Relaxed point defects in Fe3Co (P4/mmm)

Each is one defect in a periodic cell, named by the atoms that it adds and removes. Nearby atoms may have rearranged, and its site needn't be the most stable one. Unless it was free, the lattice is the bulk crystal's, which may come from another functional.

Cu in place of one Fe atom (Co16CuFe47, net moment 156.3 μB), relaxed in r2SCAN:
64
Lattice="0 8.043 -5.6675 8.043 0 -5.6675 0 -8.043 -5.6675" pbc="T T T"
Fe 6.024 0.002 -15.576
Co 6.038 -2.007 -14.169
Fe 4.025 0.002 -14.167
Co 6.038 2.012 -14.169
Fe 2.027 0.002 -12.759
Fe 6.04 0.002 -12.752
Fe 6.035 -4.02 -12.749
Fe 4.025 -2.01 -12.749
Fe 4.025 2.015 -12.749
Fe 6.034 4.024 -12.749
Co 6.044 -6.037 -11.334
Fe 4.025 -4.019 -11.334
Co 2.007 -2.001 -11.334
Co 6.036 -2.009 -11.334
Cu 0.003 0.002 -11.334
Fe 4.023 0.002 -11.334
Co 2.008 2.006 -11.334
Co 6.036 2.013 -11.334
Fe 4.025 4.024 -11.334
Co 6.044 6.042 -11.334
Fe 4.026 -6.028 -9.918
Fe 2.016 -4.018 -9.918
Fe 6.035 -4.02 -9.918
Fe 0.004 -2.02 -9.909
Fe 4.025 -2.01 -9.918
Fe 2.027 0.002 -9.908
Fe 6.041 0.002 -9.915
Fe 0.004 2.025 -9.908
Fe 4.025 2.015 -9.918
Fe 2.016 4.023 -9.918
Fe 6.034 4.024 -9.918
Fe 4.026 6.033 -9.918
Co 2.013 -6.032 -8.499
Fe 0.004 -4.019 -8.5
Fe 4.025 -4.019 -8.5
Co 2.013 -2.007 -8.501
Co 6.038 -2.007 -8.498
Fe 0.004 0.002 -8.503
Fe 4.026 0.002 -8.5
Co 2.013 2.011 -8.501
Co 6.038 2.012 -8.499
Fe 0.004 4.024 -8.5
Fe 4.025 4.023 -8.5
Co 2.013 6.036 -8.499
Fe 0.004 -6.018 -7.091
Fe 2.016 -4.02 -7.082
Fe 0.004 -2.004 -7.085
Fe 4.026 -2.01 -7.082
Fe 2.011 0.002 -7.084
Fe 6.024 0.002 -7.091
Fe 0.004 2.009 -7.084
Fe 4.026 2.015 -7.082
Fe 2.016 4.025 -7.082
Fe 0.004 6.023 -7.091
Fe 0.004 -4.022 -5.666
Co 2.015 -2.009 -5.666
Fe 0.004 0.002 -5.666
Fe 4.028 0.002 -5.666
Co 2.015 2.013 -5.666
Fe 0.004 4.026 -5.666
Fe 0.004 -2.004 -4.248
Fe 2.011 0.002 -4.248
Fe 0.004 2.009 -4.248
Fe 0.004 0.002 -2.83

Cu in place of one Co atom (Co15CuFe48, net moment 156.8 μB), relaxed in r2SCAN:
64
Lattice="0 8.043 -5.6675 8.043 0 -5.6675 0 -8.043 -5.6675" pbc="T T T"
Fe 8.021 2.011 -15.567
Fe 6.035 -4.02 -12.749
Fe 4.023 -2.008 -12.749
Fe 8.042 -2.013 -12.749
Fe 6.03 -0.001 -12.749
Co 6.032 -2.011 -11.335
Fe 4.011 0.01 -11.335
Co 6.035 2.011 -11.335
Fe 6.035 -4.02 -9.921
Fe 4.023 -2.008 -9.921
Fe 8.042 -2.013 -9.921
Fe 2.011 -0.022 -9.899
Fe 6.03 -0.001 -9.921
Fe 4.044 2.011 -9.899
Fe 2.011 4.044 -9.899
Fe 6.03 4.023 -9.921
Fe 8.042 6.035 -9.921
Co 2.011 -6.032 -8.489
Co 6.032 -6.032 -8.501
Fe 4.022 -4.021 -8.502
Co 2.011 -2.011 -8.501
Co 6.032 -2.011 -8.501
Fe 0 0 -8.501
Fe 4.022 0 -8.501
Co 2.011 2.011 -8.513
Co 6.032 2.011 -8.501
Fe 4.022 4.022 -8.501
Co 6.032 6.032 -8.501
Fe 4.044 -6.032 -7.103
Fe 2.011 -3.999 -7.103
Fe 6.03 -4.02 -7.081
Fe 4.023 -2.013 -7.081
Fe 8.042 -2.008 -7.081
Fe 2.011 0.002 -7.083
Fe 6.035 -0.001 -7.081
Fe 0.002 2.011 -7.083
Fe 4.02 2.011 -7.083
Fe 8.021 2.011 -7.103
Fe 2.011 4.02 -7.083
Fe 0.01 -8.033 -5.668
Cu 2.011 -6.032 -5.668
Fe 0.01 -4.032 -5.668
Fe 4.011 -4.032 -5.668
Co 2.011 -2.009 -5.668
Co 6.032 -2.011 -5.668
Fe 0 0 -5.668
Fe 4.022 0 -5.668
Co 2.011 2.011 -5.668
Co 6.03 2.011 -5.668
Fe 0 4.022 -5.668
Fe 4.022 4.022 -5.668
Co 2.011 6.03 -5.668
Fe 4.023 -2.013 -4.254
Fe 2.011 0.002 -4.252
Fe 6.035 -0.001 -4.254
Fe 0.002 2.011 -4.252
Fe 4.02 2.011 -4.252
Fe 2.011 4.02 -4.252
Fe 0 -4.021 -2.833
Co 2.011 -2.011 -2.834
Fe 0 0 -2.834
Fe 4.022 0 -2.834
Fe 0 4.022 -2.834
Fe 2.011 -0.022 -1.436

P in place of one Fe atom (Co16Fe47P, net moment 154.6 μB), relaxed in r2SCAN:
64
Lattice="0 8.043 -5.6675 8.043 0 -5.6675 0 -8.043 -5.6675" pbc="T T T"
Co 6.038 -2.009 -14.168
Fe 4.023 0.002 -14.166
Fe 4.025 -2.009 -12.75
Fe 6.042 -0.001 -12.755
Fe 4.026 2.013 -12.751
Fe 6.042 -4.017 -12.746
Fe 2.009 0 -12.746
Co 6.039 -6.03 -11.327
Fe 4.024 -4.019 -11.335
Co 2.013 -2.009 -11.333
Co 6.038 -2.008 -11.333
Fe 0.004 0.021 -11.314
Fe 4.027 0.002 -11.335
Co 2.012 2.013 -11.326
Co 6.038 2.013 -11.339
Fe 4.027 4.024 -11.335
Co 6.038 6.034 -11.333
Fe 4.019 -6.03 -9.917
Fe 2.013 -4.021 -9.917
Fe 6.028 -4.019 -9.917
Fe 0.004 -1.999 -9.917
Fe 4.026 -2.009 -9.917
Fe 2.024 0.001 -9.917
Fe 6.038 0.003 -9.917
Fe 4.031 2.013 -9.917
Fe 2.023 4.025 -9.917
Fe 6.038 4.022 -9.917
Fe 4.025 6.035 -9.917
Co 2.013 -6.03 -8.495
Co 6.039 -6.03 -8.506
Fe 0.004 -4.02 -8.5
Fe 4.024 -4.02 -8.498
Co 2.013 -2.009 -8.5
Co 6.038 -2.008 -8.5
Fe 0.004 0.021 -8.52
Fe 4.027 0.002 -8.498
Co 2.012 2.013 -8.507
Co 6.038 2.013 -8.495
Fe 4.027 4.024 -8.498
Fe 0.004 -6.03 -7.071
Fe 2.009 -4.017 -7.079
Fe 6.042 -4.017 -7.087
Fe 0.004 -2.009 -7.083
Fe 4.025 -2.009 -7.083
Fe 2.009 0 -7.088
Fe 6.042 -0.001 -7.078
Fe 0.004 2.013 -7.094
Fe 4.026 2.013 -7.083
Fe 2.009 4.026 -7.087
Fe 0.004 6.034 -7.083
Co 2.013 -2.008 -5.666
Fe 0.004 0.002 -5.667
Fe 4.023 0.002 -5.668
Co 2.013 2.013 -5.671
Fe 0.004 4.023 -5.666
Fe 0.004 -4.038 -5.648
P 0.004 -6.027 -4.249
Fe 0.004 -2.018 -4.249
Fe 2.012 0.003 -4.249
Fe 6.027 0.001 -4.249
Fe 0.004 2.013 -4.249
Fe 0.004 -4.038 -2.851
Co 2.013 -2.008 -2.833
Fe 0.004 0.002 -2.831

P in place of one Co atom (Co15Fe48P, net moment 155.9 μB), relaxed in r2SCAN:
64
Lattice="0 8.043 -5.6675 8.043 0 -5.6675 0 -8.043 -5.6675" pbc="T T T"
Fe 6.038 0.001 -15.585
Fe 8.04 2.013 -15.574
Co 6.036 -2.009 -14.168
Fe 4.023 0.005 -14.165
Co 6.036 2.013 -14.168
Fe 6.039 -4.018 -12.749
Fe 4.027 -2.006 -12.749
Fe 6.034 0.001 -12.749
Fe 6.034 4.025 -12.749
Co 6.041 -6.03 -11.334
Fe 4.028 -4.017 -11.334
Co 2.014 -2.004 -11.334
Co 6.036 -2.008 -11.334
Fe 0.023 0.021 -11.334
Fe 4.006 0.021 -11.334
P 2.016 2.014 -11.333
Co 6.032 2.013 -11.334
Fe 4.006 4.005 -11.333
Co 6.036 6.034 -11.334
Fe 4.028 -6.03 -9.92
Fe 2.015 -4.017 -9.92
Fe 6.038 -4.018 -9.918
Fe 0.003 -2.007 -9.918
Fe 4.027 -2.006 -9.918
Fe 2.014 -0.005 -9.906
Fe 6.034 0.001 -9.918
Fe 4.034 2.013 -9.905
Fe 2.014 4.032 -9.906
Fe 6.034 4.025 -9.918
Fe 4.027 6.032 -9.918
Co 2.015 -6.03 -8.5
Fe 0.006 -4.022 -8.497
Fe 4.023 -4.022 -8.497
Co 2.014 -2.009 -8.5
Co 6.036 -2.009 -8.5
Fe 0.006 0.005 -8.503
Fe 4.023 0.004 -8.502
Co 2.015 2.013 -8.5
Co 6.036 2.013 -8.5
Fe 0.006 4.021 -8.503
Fe 4.023 4.022 -8.502
Co 2.014 6.035 -8.5
Fe 4.033 -6.03 -7.094
Fe 2.014 -4.012 -7.094
Fe 0.003 -2.011 -7.082
Fe 4.027 -2.011 -7.082
Fe 2.015 -0.001 -7.08
Fe 6.039 0.001 -7.082
Fe 0.001 2.013 -7.08
Fe 4.028 2.013 -7.08
Fe 8.04 2.013 -7.093
Fe 2.015 4.026 -7.08
Fe 0.023 -4.038 -5.666
Co 2.015 -2.013 -5.666
Fe 0.002 0 -5.666
Fe 4.028 0 -5.666
Co 2.015 2.013 -5.666
Fe 0.002 4.026 -5.666
Fe 0.003 -2.01 -4.25
Fe 2.015 0 -4.253
Fe 0.001 2.013 -4.253
Fe 0.007 0.005 -2.829
Fe 0.003 -2.006 -1.415
Fe 2.014 -0.005 -1.426

Zn in place of one Fe atom (Co16Fe47Zn, net moment 155.6 μB), relaxed in r2SCAN:
64
Lattice="0 8.043 -5.6675 8.043 0 -5.6675 0 -8.043 -5.6675" pbc="T T T"
Fe 6.019 0.002 -15.573
Co 6.037 -2.008 -14.168
Fe 4.025 0.002 -14.167
Co 6.037 2.012 -14.168
Fe 2.032 0.002 -12.763
Fe 6.04 0.002 -12.751
Fe 6.034 -4.019 -12.75
Fe 4.026 -2.01 -12.75
Fe 4.026 2.015 -12.749
Fe 6.034 4.023 -12.75
Co 6.041 -6.035 -11.334
Fe 4.025 -4.019 -11.334
Co 2.01 -2.003 -11.334
Co 6.036 -2.008 -11.334
Zn 0.004 0.002 -11.333
Fe 4.025 0.002 -11.334
Co 2.01 2.008 -11.334
Co 6.036 2.013 -11.334
Fe 4.025 4.024 -11.334
Co 6.041 6.04 -11.334
Fe 4.025 -6.028 -9.918
Fe 2.016 -4.02 -9.918
Fe 6.034 -4.019 -9.918
Fe 0.004 -2.026 -9.905
Fe 4.026 -2.01 -9.918
Fe 2.032 0.002 -9.905
Fe 6.04 0.002 -9.916
Fe 0.004 2.03 -9.905
Fe 4.026 2.015 -9.918
Fe 2.016 4.024 -9.918
Fe 6.034 4.023 -9.918
Fe 4.025 6.033 -9.918
Co 2.014 -6.031 -8.5
Fe 0.004 -4.019 -8.5
Fe 4.025 -4.019 -8.5
Co 2.014 -2.008 -8.5
Co 6.037 -2.008 -8.499
Fe 0.004 0.002 -8.504
Fe 4.025 0.002 -8.5
Co 2.014 2.012 -8.5
Co 6.037 2.012 -8.5
Fe 0.004 4.024 -8.5
Fe 4.025 4.024 -8.5
Co 2.014 6.035 -8.5
Fe 0.004 -6.013 -7.095
Fe 2.016 -4.019 -7.082
Fe 0.004 -2.005 -7.083
Fe 4.025 -2.01 -7.082
Fe 2.011 0.002 -7.083
Fe 6.019 0.002 -7.094
Fe 0.004 2.009 -7.083
Fe 4.025 2.015 -7.082
Fe 2.016 4.023 -7.082
Fe 0.004 6.017 -7.095
Fe 0.004 -4.02 -5.666
Co 2.014 -2.008 -5.666
Fe 0.004 0.002 -5.666
Fe 4.026 0.002 -5.666
Co 2.014 2.013 -5.666
Fe 0.004 4.024 -5.666
Fe 0.004 -2.005 -4.249
Fe 2.011 0.002 -4.249
Fe 0.004 2.009 -4.249
Fe 0.004 0.002 -2.829

Zn in place of one Co atom (Co15Fe48Zn, net moment 156.1 μB), relaxed in r2SCAN:
64
Lattice="0 8.043 -5.6675 8.043 0 -5.6675 0 -8.043 -5.6675" pbc="T T T"
Fe 6.038 0.001 -15.586
Fe 8.023 2.013 -15.565
Co 6.036 -2.009 -14.167
Fe 4.027 0.001 -14.17
Co 6.036 2.013 -14.167
Fe 6.038 -4.018 -12.748
Fe 4.027 -2.006 -12.748
Fe 6.034 0.001 -12.748
Fe 6.034 4.025 -12.748
Co 6.033 -6.03 -11.334
Fe 4.026 -4.019 -11.334
Co 2.015 -2.012 -11.334
Co 6.036 -2.009 -11.334
Fe 0.014 0.013 -11.333
Fe 4.015 0.012 -11.333
Zn 2.015 2.013 -11.333
Co 6.04 2.013 -11.334
Fe 4.015 4.013 -11.334
Co 6.036 6.034 -11.334
Fe 4.025 -6.03 -9.919
Fe 2.015 -4.02 -9.919
Fe 6.038 -4.018 -9.919
Fe 0.002 -2.006 -9.919
Fe 4.027 -2.006 -9.919
Fe 2.015 -0.022 -9.897
Fe 6.034 0.001 -9.919
Fe 4.05 2.013 -9.897
Fe 2.015 4.049 -9.897
Fe 6.034 4.025 -9.919
Fe 4.027 6.032 -9.919
Co 2.015 -6.03 -8.492
Fe 0.002 -4.018 -8.502
Fe 4.027 -4.018 -8.502
Co 2.014 -2.009 -8.5
Co 6.036 -2.009 -8.5
Fe 0.003 0.001 -8.498
Fe 4.027 0.001 -8.498
Co 2.015 2.013 -8.508
Co 6.036 2.013 -8.5
Fe 0.002 4.025 -8.498
Fe 4.027 4.025 -8.498
Co 2.014 6.034 -8.5
Fe 4.05 -6.03 -7.103
Fe 2.015 -3.995 -7.103
Fe 0.002 -2.011 -7.081
Fe 4.027 -2.011 -7.081
Fe 2.015 0.003 -7.081
Fe 6.038 0.001 -7.081
Fe 0.004 2.013 -7.081
Fe 4.025 2.013 -7.081
Fe 8.023 2.013 -7.102
Fe 2.015 4.023 -7.081
Fe 0.002 6.037 -7.081
Fe 0.014 -4.03 -5.666
Co 2.015 -2.005 -5.666
Fe 0.003 0.001 -5.666
Fe 4.026 0.001 -5.666
Co 2.015 2.013 -5.666
Fe 0.003 4.025 -5.666
Fe 0.002 -2.011 -4.251
Fe 2.015 0.002 -4.251
Fe 0.004 2.013 -4.251
Fe 0.003 0.001 -2.834
Fe 2.015 -0.022 -1.435

Bi in place of one Fe atom (BiCo16Fe47, net moment 153.9 μB), relaxed in r2SCAN:
64
Lattice="0 8.043 -5.6675 8.043 0 -5.6675 0 -8.043 -5.6675" pbc="T T T"
Fe 4.025 -2.009 -12.751
Fe 4.026 2.013 -12.751
Fe 6.029 -0.01 -12.738
Fe 6.028 4.036 -12.737
Co 2.112 2.013 -11.397
Fe 4.021 -4.012 -11.332
Co 2.021 -2.013 -11.332
Co 6.03 -2.004 -11.332
Fe 4.03 -0.005 -11.332
Co 6.038 2.013 -11.329
Fe 4.03 4.031 -11.332
Co 6.03 6.03 -11.332
Fe 2.015 -4.02 -9.917
Fe 6.011 -3.994 -9.917
Fe 4.026 -2.008 -9.917
Fe 2.039 -0.023 -9.917
Fe 6.036 0.003 -9.917
Bi 0.004 2.013 -9.917
Fe 4.052 2.013 -9.917
Fe 2.04 4.049 -9.917
Fe 6.036 4.023 -9.917
Fe 4.025 6.035 -9.917
Fe 6.011 8.02 -9.917
Fe 4.021 -4.012 -8.502
Co 2.021 -2.013 -8.502
Co 6.03 -2.004 -8.502
Fe 4.03 -0.005 -8.501
Co 6.038 2.013 -8.504
Fe 4.03 4.031 -8.501
Co 2.021 6.039 -8.502
Co 6.03 6.03 -8.502
Fe 4.021 8.038 -8.501
Co 5.939 -6.03 -8.438
Fe 0.004 -0.083 -8.433
Co 2.112 2.013 -8.437
Fe 0.004 4.11 -8.432
Fe 2.023 -4.007 -7.096
Fe 0.004 -2.009 -7.083
Fe 4.025 -2.009 -7.083
Fe 2.022 -0.01 -7.07
Fe 6.029 -0.01 -7.096
Fe 0.004 2.013 -7.055
Fe 4.026 2.013 -7.083
Fe 2.023 4.036 -7.07
Fe 6.028 4.036 -7.096
Fe 0.004 6.034 -7.083
Fe 2.022 8.033 -7.096
Fe 0.004 -3.934 -5.734
Co 2.021 -2.004 -5.664
Fe 0.004 0.005 -5.656
Fe 4.021 -0.005 -5.665
Co 2.013 2.013 -5.661
Co 5.939 2.013 -5.728
Fe 0.004 4.021 -5.655
Fe 0.004 -1.999 -4.249
Fe 2.015 0.003 -4.249
Fe 0.004 2.013 -4.249
Fe 4 2.013 -4.249
Fe 0.004 6.025 -4.249
Fe 0.004 0.005 -2.843
Co 2.013 2.013 -2.837
Fe 0.004 4.021 -2.843
Fe 0.004 2.013 -1.443
Fe 0.004 -0.083 -0.066

Bi in place of one Co atom (BiCo15Fe48, net moment 155.1 μB), relaxed in r2SCAN:
64
Lattice="0 8.043 -5.6675 8.043 0 -5.6675 0 -8.043 -5.6675" pbc="T T T"
Fe 7.946 2.013 -15.512
Co 6.036 -2.008 -14.167
Fe 8.039 -0.006 -14.158
Co 6.036 2.013 -14.167
Fe 8.039 4.031 -14.157
Fe 4.127 2.013 -12.824
Fe 6.033 -4.01 -12.748
Fe 4.034 -2.012 -12.748
Fe 8.038 -2.005 -12.748
Fe 6.04 -0.007 -12.748
Fe 6.04 4.033 -12.748
Fe 8.038 6.031 -12.748
Fe 4.027 -4.018 -11.334
Fe 8.041 -4.014 -11.334
Co 6.036 -2.008 -11.333
Fe 4.031 -0.004 -11.334
Bi 2.016 2.014 -11.333
Co 6.054 2.013 -11.334
Fe 4.031 4.03 -11.334
Co 6.036 6.034 -11.334
Fe 8.041 8.039 -11.334
Fe 6.033 -4.01 -9.92
Fe 4.034 -2.012 -9.92
Fe 8.038 -2.005 -9.92
Fe 6.04 -0.007 -9.92
Fe 6.04 4.033 -9.92
Fe 4.034 6.038 -9.92
Fe 8.038 6.031 -9.92
Fe 6.033 8.036 -9.92
Fe 2.014 -0.099 -9.844
Fe 4.128 2.013 -9.844
Fe 2.015 4.126 -9.844
Fe 4.033 -4.012 -8.511
Co 2.014 -2.009 -8.5
Co 6.036 -2.008 -8.5
Fe 4.033 -0.006 -8.489
Fe 8.039 -0.006 -8.51
Co 2.014 2.013 -8.471
Co 6.036 2.013 -8.5
Fe 4.033 4.031 -8.489
Fe 8.039 4.031 -8.51
Co 2.014 6.035 -8.5
Fe 4.033 8.037 -8.51
Fe 2.015 -3.918 -7.156
Fe 7.946 2.013 -7.155
Fe 4.034 -2.005 -7.08
Fe 2.014 0.004 -7.072
Fe 6.033 -0.007 -7.08
Fe 0.006 2.013 -7.072
Fe 4.024 2.013 -7.072
Fe 2.014 4.022 -7.072
Co 2.014 -1.991 -5.666
Fe 0.002 0 -5.666
Fe 4.027 0.001 -5.666
Co 2.015 2.013 -5.666
Co 6.02 2.013 -5.666
Fe 0.002 4.025 -5.666
Co 2.014 6.018 -5.666
Fe 2.014 0.004 -4.26
Fe 0.006 2.013 -4.26
Fe 4.024 2.013 -4.26
Fe 2.014 4.022 -4.26
Co 2.014 2.013 -2.861
Fe 2.014 -0.099 -1.488

Mo in place of one Fe atom (Co16Fe47Mo, net moment 153.1 μB), relaxed in r2SCAN:
64
Lattice="0 8.043 -5.6675 8.043 0 -5.6675 0 -8.043 -5.6675" pbc="T T T"
Fe 6.003 0.002 -15.561
Co 6.034 -2.011 -14.164
Fe 4.025 0.002 -14.168
Co 6.034 2.015 -14.165
Fe 2.048 0.002 -12.775
Fe 6.033 -4.018 -12.749
Fe 4.027 -2.012 -12.749
Fe 6.039 0.002 -12.748
Fe 4.027 2.016 -12.749
Fe 6.033 4.022 -12.749
Co 6.027 -6.021 -11.334
Fe 4.025 -4.019 -11.334
Co 2.024 -2.017 -11.334
Co 6.036 -2.008 -11.334
Mo 0.004 0.002 -11.334
Fe 4.027 0.002 -11.334
Co 2.024 2.022 -11.334
Co 6.036 2.013 -11.334
Fe 4.026 4.024 -11.334
Co 6.027 6.026 -11.334
Fe 4.024 -6.027 -9.918
Fe 2.018 -4.021 -9.918
Fe 6.033 -4.018 -9.918
Fe 0.004 -2.041 -9.893
Fe 4.027 -2.012 -9.918
Fe 2.047 0.002 -9.893
Fe 6.039 0.002 -9.919
Fe 0.004 2.046 -9.893
Fe 4.027 2.016 -9.918
Fe 2.018 4.025 -9.918
Fe 6.033 4.022 -9.918
Fe 4.024 6.031 -9.918
Co 2.017 -6.028 -8.503
Fe 0.004 -4.019 -8.5
Fe 4.025 -4.019 -8.5
Co 2.017 -2.011 -8.497
Co 6.034 -2.011 -8.503
Fe 0.004 0.002 -8.491
Fe 4.025 0.002 -8.5
Co 2.017 2.015 -8.497
Co 6.034 2.015 -8.503
Fe 0.004 4.024 -8.5
Fe 4.025 4.024 -8.5
Co 2.017 6.032 -8.503
Fe 0.004 -5.997 -7.107
Fe 2.018 -4.018 -7.081
Fe 0.004 -2.006 -7.081
Fe 4.024 -2.012 -7.082
Fe 2.012 0.002 -7.081
Fe 6.003 0.002 -7.107
Fe 0.004 2.01 -7.081
Fe 4.024 2.016 -7.082
Fe 2.018 4.022 -7.082
Fe 0.004 6.002 -7.107
Fe 0.004 -4.017 -5.666
Co 2.014 -2.009 -5.666
Fe 0.004 0.002 -5.666
Fe 4.024 0.002 -5.666
Co 2.015 2.013 -5.666
Fe 0.004 4.022 -5.666
Fe 0.004 -2.006 -4.251
Fe 2.012 0.002 -4.251
Fe 0.004 2.01 -4.251
Fe 0.004 0.002 -2.841

Mo in place of one Co atom (Co15Fe48Mo, net moment 153.7 μB), relaxed in r2SCAN:
64
Lattice="0 8.043 -5.6675 8.043 0 -5.6675 0 -8.043 -5.6675" pbc="T T T"
Fe 6.036 -0.001 -15.586
Fe 8.005 2.013 -15.554
Co 6.036 -2.009 -14.167
Co 6.036 2.013 -14.167
Fe 4.067 2.013 -12.781
Fe 6.036 -4.016 -12.749
Fe 4.029 -2.009 -12.749
Fe 6.036 -0.001 -12.749
Fe 6.036 4.027 -12.749
Fe 4.026 -4.018 -11.334
Co 6.036 -2.009 -11.334
Fe 0.004 0.002 -11.334
Fe 4.026 0.002 -11.334
Mo 2.016 2.013 -11.333
Co 6.043 2.013 -11.334
Fe 4.026 4.024 -11.334
Co 6.036 6.035 -11.334
Fe 6.036 -4.016 -9.918
Fe 0 -2.009 -9.918
Fe 4.029 -2.009 -9.918
Fe 2.015 -0.04 -9.886
Fe 6.037 -0.001 -9.918
Fe 4.067 2.013 -9.886
Fe 6.036 4.027 -9.918
Fe 2.015 4.066 -9.886
Fe 4.029 6.035 -9.918
Fe 4.029 -4.016 -8.505
Co 2.015 -2.009 -8.5
Co 6.036 -2.009 -8.5
Fe 0 -0.001 -8.495
Fe 4.029 -0.001 -8.495
Co 2.015 2.013 -8.488
Co 6.036 2.013 -8.5
Fe 0.001 4.027 -8.495
Fe 4.029 4.027 -8.495
Co 2.015 6.035 -8.5
Fe 4.029 8.042 -8.505
Fe 2.015 -3.978 -7.113
Fe 0.001 -2.008 -7.082
Fe 4.029 -2.008 -7.082
Fe 2.015 0.004 -7.079
Fe 6.036 -0.001 -7.081
Fe 0.006 2.013 -7.079
Fe 4.024 2.013 -7.079
Fe 8.006 2.013 -7.113
Fe 2.015 4.022 -7.079
Fe 0 6.034 -7.081
Fe 2.015 8.004 -7.113
Fe 0.004 -4.019 -5.666
Co 2.015 -2.001 -5.666
Fe 0.003 0.001 -5.666
Fe 4.026 0.001 -5.666
Co 2.015 2.013 -5.666
Co 6.029 2.013 -5.666
Fe 0.003 4.025 -5.666
Co 2.015 6.027 -5.666
Fe 0.001 -2.008 -4.251
Fe 2.015 0.004 -4.253
Fe 0.006 2.013 -4.253
Fe 4.024 2.013 -4.254
Fe 2.015 4.022 -4.254
Fe 0 -0.001 -2.838
Co 2.015 2.013 -2.844
Fe 0.001 4.027 -2.838

Pd in place of one Fe atom (Co16Fe47Pd, net moment 157.1 μB), relaxed in r2SCAN:
64
Lattice="0 8.043 -5.6675 8.043 0 -5.6675 0 -8.043 -5.6675" pbc="T T T"
Fe 5.988 0.002 -15.548
Co 6.035 -2.01 -14.163
Fe 4.026 0.002 -14.168
Co 6.035 2.014 -14.163
Fe 6.033 -4.021 -12.748
Fe 4.023 -2.012 -12.748
Fe 6.039 0.002 -12.748
Fe 4.023 2.017 -12.748
Fe 6.032 4.025 -12.748
Co 6.037 -6.031 -11.334
Fe 4.026 -4.019 -11.334
Co 2.014 -2.008 -11.334
Co 6.035 -2.01 -11.334
Pd 0.004 0.002 -11.334
Fe 4.027 0.002 -11.334
Co 2.014 2.012 -11.334
Co 6.035 2.014 -11.334
Fe 4.025 4.024 -11.334
Co 6.037 6.035 -11.334
Fe 4.028 -6.026 -9.92
Fe 2.018 -4.017 -9.92
Fe 6.033 -4.021 -9.919
Fe 0.004 -2.057 -9.88
Fe 4.023 -2.012 -9.919
Fe 2.062 0.002 -9.88
Fe 6.039 0.002 -9.92
Fe 4.023 2.017 -9.919
Fe 0.004 2.061 -9.88
Fe 2.018 4.022 -9.92
Fe 6.032 4.025 -9.919
Fe 4.027 6.031 -9.919
Co 2.016 -6.029 -8.504
Fe 0.004 -4.019 -8.5
Fe 4.025 -4.019 -8.5
Co 2.016 -2.01 -8.496
Co 6.035 -2.01 -8.504
Fe 0.004 0.002 -8.484
Fe 4.026 0.002 -8.499
Co 2.016 2.014 -8.496
Co 6.035 2.014 -8.504
Fe 0.004 4.024 -8.5
Fe 4.025 4.024 -8.5
Fe 2.063 -8.041 -7.12
Fe 0.004 -5.982 -7.12
Fe 2.018 -4.021 -7.08
Fe 0.004 -2.006 -7.08
Fe 4.027 -2.012 -7.08
Fe 2.012 0.002 -7.08
Fe 5.988 0.002 -7.119
Fe 0.004 2.01 -7.08
Fe 4.028 2.017 -7.08
Fe 2.018 4.026 -7.08
Fe 0.004 -4.018 -5.666
Co 2.016 -2.01 -5.666
Fe 0.004 0.002 -5.666
Fe 4.024 0.002 -5.666
Co 2.016 2.014 -5.666
Fe 0.004 4.022 -5.666
Fe 0.004 -2.006 -4.252
Fe 2.012 0.002 -4.252
Fe 0.004 2.01 -4.252
Co 2.016 -2.01 -2.837
Fe 0.004 0.002 -2.848
Fe 0.004 -2.056 -1.452

Pd in place of one Co atom (Co15Fe48Pd, net moment 157.7 μB), relaxed in r2SCAN:
64
Lattice="0 8.043 -5.6675 8.043 0 -5.6675 0 -8.043 -5.6675" pbc="T T T"
Co 6.036 -2.009 -14.167
Fe 4.03 -0.002 -14.17
Co 6.036 2.013 -14.167
Fe 4.084 2.013 -12.79
Fe 6.036 -4.015 -12.747
Fe 4.03 -2.009 -12.747
Fe 6.037 -0.002 -12.747
Fe 6.036 4.028 -12.747
Fe 4.025 -4.02 -11.334
Co 6.036 -2.009 -11.334
Fe 0.003 0.001 -11.334
Fe 4.027 0.001 -11.334
Pd 2.015 2.013 -11.333
Co 6.045 2.013 -11.334
Fe 4.027 4.025 -11.334
Co 6.036 6.034 -11.334
Fe 7.989 -6.03 -9.878
Fe 6.036 -4.015 -9.92
Fe 4.03 -2.009 -9.92
Fe 2.015 -0.056 -9.877
Fe 6.037 -0.002 -9.92
Fe 4.084 2.013 -9.878
Fe 6.036 4.028 -9.92
Fe 4.03 6.035 -9.92
Fe 6.036 8.041 -9.92
Co 2.015 -6.03 -8.496
Fe 0 -4.015 -8.503
Fe 4.03 -4.015 -8.503
Co 2.015 -2.009 -8.5
Co 6.036 -2.009 -8.5
Fe 0 -0.002 -8.497
Fe 4.03 -0.002 -8.497
Co 2.015 2.013 -8.504
Co 6.036 2.013 -8.5
Fe 4.03 4.028 -8.496
Co 2.015 6.035 -8.5
Fe 2.015 -3.961 -7.122
Fe -0.001 -2.008 -7.079
Fe 4.03 -2.008 -7.08
Fe 2.015 0.007 -7.081
Fe 6.036 -0.002 -7.079
Fe 0.009 2.013 -7.081
Fe 4.02 2.013 -7.081
Fe 7.989 2.013 -7.122
Fe 2.015 4.019 -7.081
Fe -0.001 6.034 -7.079
Fe 2.015 7.988 -7.122
Fe 0.002 -4.018 -5.666
Co 2.015 -2 -5.666
Fe 0.004 0.003 -5.666
Fe 4.025 0.002 -5.666
Co 2.015 2.013 -5.666
Co 6.028 2.013 -5.666
Fe 0.004 4.023 -5.666
Co 2.015 6.026 -5.666
Fe -0.001 -2.008 -4.253
Fe 2.015 0.007 -4.251
Fe 0.009 2.013 -4.251
Fe 4.02 2.013 -4.251
Fe 2.015 4.019 -4.251
Fe -0.001 6.034 -4.253
Fe 2.015 -3.961 -4.21
Fe 0 -4.015 -2.829
Fe 0 -0.002 -2.835
